Relaxed surfaces of LaPtSn (Pnma)

Miller indices refer to the conventional cell with roughly a = 7.5 Å, b = 4.7 Å, c = 8.1 Å. A slab's termination, or an adsorbate's site, needn't be the most stable one. Unless it was free, the lattice is the bulk crystal's, which may come from another functional.

A (101) slab (8 La, 8 Pt and 8 Sn atoms), relaxed in r2SCAN+rVV10:
24
Lattice="4.6736 0 0 0 11.0737 0 0 0 24.7061" pbc="T T F"
La 1.168 7.478 7.909
La 3.505 1.89 7.992
Sn 3.505 5.304 8.109
Sn 3.505 9.651 8.518
Pt 1.168 10.906 8.485
Pt 1.168 4.299 8.981
Sn 1.168 1.857 10.183
Pt 3.505 7.514 10.248
Sn 1.168 6.344 10.995
La 3.505 4.064 11.204
La 1.168 9.738 11.22
Pt 3.505 1.037 11.38
Pt 1.168 4.852 13.327
La 1.168 1.826 13.502
La 3.505 7.226 13.486
Sn 3.505 10.619 13.711
Sn 3.505 4.033 14.523
Pt 1.168 9.45 14.458
Pt 3.505 1.591 15.725
Pt 3.505 6.058 16.221
Sn 1.168 7.313 16.189
Sn 1.168 0.585 16.597
La 1.168 4 16.714
La 3.505 9.485 16.797

A (210) slab (16 La, 16 Pt and 16 Sn atoms), relaxed in r2SCAN+rVV10:
48
Lattice="8.0759 0 0 0 12.0323 0 0 0 26.4321" pbc="T T F"
La 6.386 3.171 8.261
La 5.728 9.187 8.261
Pt 4.985 0.489 8.374
Pt 7.129 6.505 8.374
Sn 4.525 5.864 8.502
Sn 7.589 11.88 8.502
Sn 3.222 2.485 8.942
Sn 0.816 8.501 8.942
La 1.488 5.243 9.443
La 2.55 11.259 9.443
Pt 0.704 1.916 9.801
Pt 3.334 7.932 9.801
Pt 4.743 4.041 10.755
Pt 7.371 10.057 10.755
La 5.622 0.82 11.189
La 6.492 6.836 11.189
Sn 7.372 3.557 11.446
Sn 4.742 9.573 11.446
Sn 0.681 0.045 11.99
Sn 3.357 6.061 11.99
La 2.434 2.794 12.347
La 1.604 8.811 12.347
Pt 0.709 5.538 12.713
Pt 3.329 11.554 12.713
Pt 7.367 1.724 13.719
Pt 4.747 7.74 13.719
La 5.642 4.467 14.085
La 6.472 10.483 14.085
Sn 4.719 1.201 14.442
Sn 7.395 7.217 14.442
Sn 0.704 3.704 14.986
Sn 3.334 9.72 14.986
La 1.584 0.425 15.243
La 2.454 6.441 15.243
Pt 3.333 3.22 15.677
Pt 0.705 9.236 15.677
Pt 7.372 5.345 16.631
Pt 4.742 11.361 16.631
La 6.588 2.018 16.989
La 5.526 8.035 16.989
Sn 4.854 4.777 17.49
Sn 7.26 10.793 17.49
Sn 3.551 1.398 17.93
Sn 0.487 7.414 17.93
Pt 0.947 0.757 18.058
Pt 3.091 6.773 18.058
La 1.69 4.091 18.171
La 2.348 10.107 18.171

A (010) slab (12 La, 12 Pt and 12 Sn atoms), relaxed in r2SCAN+rVV10:
36
Lattice="7.5767 0 0 0 8.0759 0 0 0 27.324" pbc="T T F"
Sn 0.806 0.511 7.631
Sn 4.594 3.527 7.631
La 0.046 5.262 7.934
La 3.834 6.852 7.934
Pt 5.691 1.065 8.109
Pt 1.902 2.973 8.109
Sn 2.527 4.749 10.138
Pt 5.357 4.796 10.063
Pt 1.569 7.318 10.063
Sn 6.315 7.365 10.138
La 3.618 1.591 10.258
La 7.406 2.447 10.258
Sn 1.327 0.638 12.471
Pt 5.966 0.69 12.486
Pt 2.178 3.347 12.486
Sn 5.115 3.4 12.471
La 0.112 5.629 12.547
La 3.9 6.485 12.547
La 3.677 1.591 14.777
La 7.465 2.447 14.777
Pt 5.399 4.728 14.838
Pt 1.611 7.385 14.838
Sn 2.462 4.676 14.853
Sn 6.25 7.438 14.853
La 0.17 5.629 17.066
La 3.959 6.485 17.066
Sn 1.261 0.711 17.186
Sn 5.05 3.327 17.186
Pt 6.008 0.758 17.261
Pt 2.22 3.28 17.261
Pt 5.674 5.103 19.215
Pt 1.886 7.011 19.215
La 3.743 1.224 19.39
La 7.531 2.814 19.39
Sn 2.983 4.549 19.693
Sn 6.771 7.565 19.693

A (100) slab (8 La, 8 Pt and 8 Sn atoms), relaxed in r2SCAN+rVV10:
24
Lattice="4.6736 0 0 0 8.0759 0 0 0 30.5695" pbc="T T F"
La 1.168 1.704 8.147
Sn 1.168 4.838 8.913
Pt 3.505 3.188 9.367
Pt 1.168 7.295 10.054
Sn 3.505 0.567 10.18
La 3.505 5.549 11.239
La 1.168 2.472 11.678
Sn 1.168 7.374 12.837
Pt 3.505 0.729 13.075
Pt 1.168 4.763 13.717
Sn 3.505 3.362 13.962
La 3.505 6.491 15.131
La 1.168 1.585 15.438
Sn 1.168 4.714 16.608
Pt 3.505 3.313 16.852
Pt 1.168 7.346 17.494
Sn 3.505 0.702 17.732
La 3.505 5.604 18.892
La 1.168 2.527 19.33
Sn 1.168 7.509 20.389
Pt 3.505 0.781 20.516
Pt 1.168 4.888 21.202
Sn 3.505 3.238 21.656
La 3.505 6.372 22.422
